Relaxed crystal structures

ZnAl2Te2Se2 (C2), relaxed in r2SCAN+rVV10:
{"group": "C2", "cell": {"a": 8.355, "b": 11.251, "c": 5.802, "beta": 135.78}, "sites": [["Zn", "2a", 0, 0, 0], ["Al", "2a", 0, 0.4972, 0], ["Al", "2b", 0, 0.2658, 0.5], ["Te", "4c", 0.2711, 0.1386, 0.0372], ["Se", "4c", 0.2554, 0.8739, 0.5092]]}

MgGa2TeSe3 (P1), relaxed in r2SCAN+rVV10:
{"group": "P1", "cell": {"a": 5.902, "b": 5.793, "c": 6.859, "alpha": 64.23, "beta": 65.07, "gamma": 88.91}, "sites": [["Mg", "1a", 0, 0, 0], ["Ga", "1a", 0.5117, 0.5155, 0.0125], ["Ga", "1a", 0.741, 0.2631, 0.5206], ["Te", "1a", 0.1402, 0.1089, 0.2962], ["Se", "1a", 0.6035, 0.6252, 0.2784], ["Se", "1a", 0.402, 0.8804, 0.7434], ["Se", "1a", 0.872, 0.4086, 0.7467]]}

LiAlSiTeSe3 (P1), relaxed in r2SCAN+rVV10:
{"group": "P1", "cell": {"a": 5.969, "b": 5.788, "c": 6.553, "alpha": 63.74, "beta": 64.39, "gamma": 89.69}, "sites": [["Li", "1a", 0, 0, 0], ["Si", "1a", 0.5101, 0.5162, 0.023], ["Al", "1a", 0.7362, 0.261, 0.5334], ["Te", "1a", 0.1447, 0.1194, 0.3004], ["Se", "1a", 0.5991, 0.6191, 0.2837], ["Se", "1a", 0.4071, 0.8657, 0.7615], ["Se", "1a", 0.8541, 0.4135, 0.7681]]}

LiGaSiTeSe3 (P1), relaxed in r2SCAN+rVV10:
{"group": "P1", "cell": {"a": 5.947, "b": 5.77, "c": 6.565, "alpha": 63.9, "beta": 64.51, "gamma": 89.69}, "sites": [["Li", "1a", 0, 0, 0], ["Si", "1a", 0.5113, 0.5172, 0.0225], ["Ga", "1a", 0.7399, 0.2611, 0.5304], ["Te", "1a", 0.1474, 0.1178, 0.2985], ["Se", "1a", 0.5978, 0.6226, 0.283], ["Se", "1a", 0.404, 0.8634, 0.7636], ["Se", "1a", 0.8568, 0.4146, 0.7697]]}

LiInSiTeSe3 (P1), relaxed in r2SCAN+rVV10:
{"group": "P1", "cell": {"a": 5.943, "b": 5.785, "c": 6.775, "alpha": 64.92, "beta": 65.5, "gamma": 90.18}, "sites": [["Li", "1a", 0, 0, 0], ["Si", "1a", 0.5114, 0.5154, 0.017], ["In", "1a", 0.7404, 0.2582, 0.5243], ["Te", "1a", 0.1702, 0.1053, 0.2872], ["Se", "1a", 0.5909, 0.641, 0.2639], ["Se", "1a", 0.3823, 0.834, 0.7719], ["Se", "1a", 0.8657, 0.4256, 0.7766]]}

LiInSiTeSe3 (P1), relaxed in r2SCAN+rVV10:
{"group": "P1", "cell": {"a": 6.25, "b": 6.107, "c": 6.703, "alpha": 61.94, "beta": 63.33, "gamma": 88.91}, "sites": [["Li", "1a", 0, 0, 0], ["In", "1a", 0.5056, 0.5131, 0.0277], ["Si", "1a", 0.7392, 0.2662, 0.5332], ["Te", "1a", 0.0946, 0.113, 0.3121], ["Se", "1a", 0.6279, 0.615, 0.3046], ["Se", "1a", 0.4145, 0.9296, 0.7421], ["Se", "1a", 0.8667, 0.38, 0.7482]]}

LiMgGa3SiTe2Se6 (P1), relaxed in r2SCAN+rVV10:
{"group": "P1", "cell": {"a": 5.914, "b": 5.769, "c": 10.699, "alpha": 89.92, "beta": 91.51, "gamma": 89.26}, "sites": [["Li", "1a", 0, 0, 0], ["Si", "1a", 0.5226, 0.53, 0.0091], ["Ga", "1a", 0.0041, 0.5273, 0.257], ["Mg", "1a", 0.5059, 0.5087, 0.5016], ["Ga", "1a", 0.0239, 0.0298, 0.5092], ["Ga", "1a", 0.5079, 0.032, 0.7696], ["Te", "1a", 0.2933, 0.266, 0.1411], ["Te", "1a", 0.7973, 0.767, 0.6561], ["Se", "1a", 0.7386, 0.766, 0.1349], ["Se", "1a", 0.2863, 0.7511, 0.8832], ["Se", "1a", 0.7456, 0.2987, 0.8877], ["Se", "1a", 0.2492, 0.2728, 0.646], ["Se", "1a", 0.7781, 0.2553, 0.3713], ["Se", "1a", 0.2481, 0.7916, 0.372]]}

Li2InGaSi2Te2Se6 (P1), relaxed in r2SCAN+rVV10:
{"group": "P1", "cell": {"a": 5.942, "b": 5.773, "c": 10.661, "alpha": 90.13, "beta": 91.68, "gamma": 89.91}, "sites": [["Li", "1a", 0, 0, 0], ["Li", "1a", 0.5033, 0.5017, 0.484], ["Si", "1a", 0.523, 0.5264, 0.0092], ["Si", "1a", 0.0226, 0.0269, 0.4946], ["Ga", "1a", 0.0051, 0.5238, 0.2555], ["In", "1a", 0.5055, 0.0239, 0.756], ["Te", "1a", 0.2994, 0.2629, 0.1447], ["Te", "1a", 0.8141, 0.7537, 0.6319], ["Se", "1a", 0.7368, 0.7639, 0.1374], ["Se", "1a", 0.7836, 0.2399, 0.3682], ["Se", "1a", 0.2431, 0.7992, 0.3712], ["Se", "1a", 0.2293, 0.2738, 0.6194], ["Se", "1a", 0.2735, 0.7267, 0.8837], ["Se", "1a", 0.7557, 0.3148, 0.8861]]}

Li2InGaSi2Te2Se6 (P1), relaxed in r2SCAN+rVV10:
{"group": "P1", "cell": {"a": 8.26, "b": 6.855, "c": 6.493, "alpha": 90.31, "beta": 91.24, "gamma": 90.42}, "sites": [["Li", "1a", 0.5, 0.833, 0], ["Li", "1a", 0.0117, 0.1106, 0.5], ["Si", "1a", -0.0113, 0.7969, 0.0052], ["Si", "1a", 0.4771, 0.1355, 0.497], ["Ga", "1a", 0.2411, 0.2759, -0.0031], ["In", "1a", 0.7378, 0.6563, 0.499], ["Te", "1a", 0.7257, 0.2773, 0.3441], ["Te", "1a", 0.2232, 0.6288, 0.8447], ["Se", "1a", 0.2577, 0.3013, 0.3729], ["Se", "1a", 0.7543, 0.6458, 0.9022], ["Se", "1a", 0.0157, 0.7676, 0.3547], ["Se", "1a", 0.4966, 0.176, 0.8495], ["Se", "1a", 0.4633, 0.8179, 0.3913], ["Se", "1a", 0.9895, 0.1141, 0.8933]]}

Li2InGaSi2Te2Se6 (P1), relaxed in r2SCAN+rVV10:
{"group": "P1", "cell": {"a": 6.184, "b": 6.024, "c": 10.143, "alpha": 89.66, "beta": 91.99, "gamma": 89.1}, "sites": [["Li", "1a", 0, 0, 0], ["Li", "1a", 0.4996, 0.5038, 0.5018], ["Ga", "1a", 0.5203, 0.5307, 0.0152], ["In", "1a", 0.0207, 0.0292, 0.5149], ["Si", "1a", 0.0048, 0.5336, 0.2609], ["Si", "1a", 0.5063, 0.0356, 0.7759], ["Te", "1a", 0.2634, 0.2805, 0.1474], ["Te", "1a", 0.7557, 0.7715, 0.6638], ["Se", "1a", 0.7663, 0.7604, 0.1445], ["Se", "1a", 0.2953, 0.7864, 0.8818], ["Se", "1a", 0.7329, 0.2705, 0.8871], ["Se", "1a", 0.2775, 0.2707, 0.66], ["Se", "1a", 0.7844, 0.2987, 0.368], ["Se", "1a", 0.2416, 0.7608, 0.3692]]}
